Relaxed surfaces of KNa2Te (R3m)

Miller indices refer to the conventional cell with roughly a = 5.2 Å, c = 19.5 Å. A slab's termination, or an adsorbate's site, needn't be the most stable one. Unless it was free, the lattice is the bulk crystal's, which may come from another functional.

A (0001) slab (2 K, 4 Na and 2 Te atoms, net moment 1.2 μB), relaxed in r2SCAN+rVV10 with the first 3 atoms held:
8
Lattice="5.1615 0 0 -2.5808 4.47 0 0 0 26.647" pbc="T T F"
K 2.581 1.49 12.235
Na 0 2.98 14.412
Te 0 0 15.132
Na 0 0 7.746
Te 2.581 1.49 8.633
Na 0 2.98 9.644
Na 2.581 1.49 16.342
K 0 0 18.971

A (0 1 -1 14) slab (8 K, 16 Na and 8 Te atoms, net moment 1.3 μB), relaxed in r2SCAN+rVV10 with the first 14 atoms held:
32
Lattice="5.1615 0 0 0 21.8889 0 0 0 27.4802" pbc="T T F"
K 2.581 6.719 11.575
Na 2.581 13.058 11.843
Te 0 14.696 12.078
Na 2.581 16.494 12.815
K 0 2.459 12.929
Na 0 8.798 13.197
Te 2.581 10.436 13.432
Na 0 12.234 14.169
K 2.581 20.088 14.283
Na 2.581 4.538 14.551
Te 0 6.176 14.787
Na 2.581 7.974 15.523
K 0 15.828 15.637
Na 0 0.278 15.906
Na 0 3.794 7.807
Te 2.581 5.417 8.282
Na 0 7.117 8.492
Na 2.581 21.528 9.06
Te 0 1.216 9.585
Na 2.581 3.005 10.109
K 0 10.888 10.165
Na 0 17.174 10.34
Te 2.581 18.926 10.903
Na 0 20.532 11.104
Te 2.581 1.618 15.365
Te 0 19.403 16.848
Na 0 3.597 16.864
K 2.581 11.712 17.153
Na 2.581 17.842 17.447
Na 2.581 21.397 17.99
K 0 7.224 18.439
K 2.581 3.352 19.965

A (0 1 -1 14) slab (12 K, 24 Na and 12 Te atoms, net moment 6.5 μB), relaxed in r2SCAN+rVV10 with the first 14 atoms held:
48
Lattice="5.1615 0 0 0 21.8889 0 0 0 32.8972" pbc="T T F"
K 2.581 20.088 14.283
Na 2.581 4.538 14.551
Te 0 6.176 14.787
Na 2.581 7.974 15.523
K 0 15.828 15.637
Na 0 0.278 15.906
Te 2.581 1.916 16.141
Na 0 3.714 16.878
K 2.581 11.568 16.992
Na 2.581 17.907 17.26
Te 0 19.545 17.495
Na 2.581 21.343 18.232
K 0 7.308 18.346
Na 0 13.647 18.614
Na 0 3.832 7.75
Te 2.581 5.497 8.207
Na 0 7.205 8.397
Na 2.581 21.507 9.053
Te 0 1.266 9.502
Na 2.581 2.994 9.976
Na 0 17.283 10.341
K 0 11.234 10.572
Te 2.581 18.949 10.788
K 2.581 6.738 11.428
Na 0 20.661 11.358
Te 0 14.678 12.09
Na 2.581 13.357 12.591
Na 2.581 16.592 12.725
K 0 2.396 12.884
Na 0 8.769 13.235
Te 2.581 10.428 13.314
Na 0 12.162 14.325
Te 2.581 15.287 18.916
Na 0 17.047 19.558
K 2.581 3.078 19.836
Na 2.581 9.285 19.896
Te 0 10.934 19.899
Na 2.581 12.646 20.985
K 0 20.641 21.065
Na 0 5.416 21.446
Te 2.581 7.036 22.007
Na 0 8.962 22.329
K 2.581 16.542 22.502
Te 0 2.65 22.757
Na 2.581 0.929 22.971
Na 2.581 4.326 23.576
K 0 12.721 24.239
K 2.581 8.887 25.14
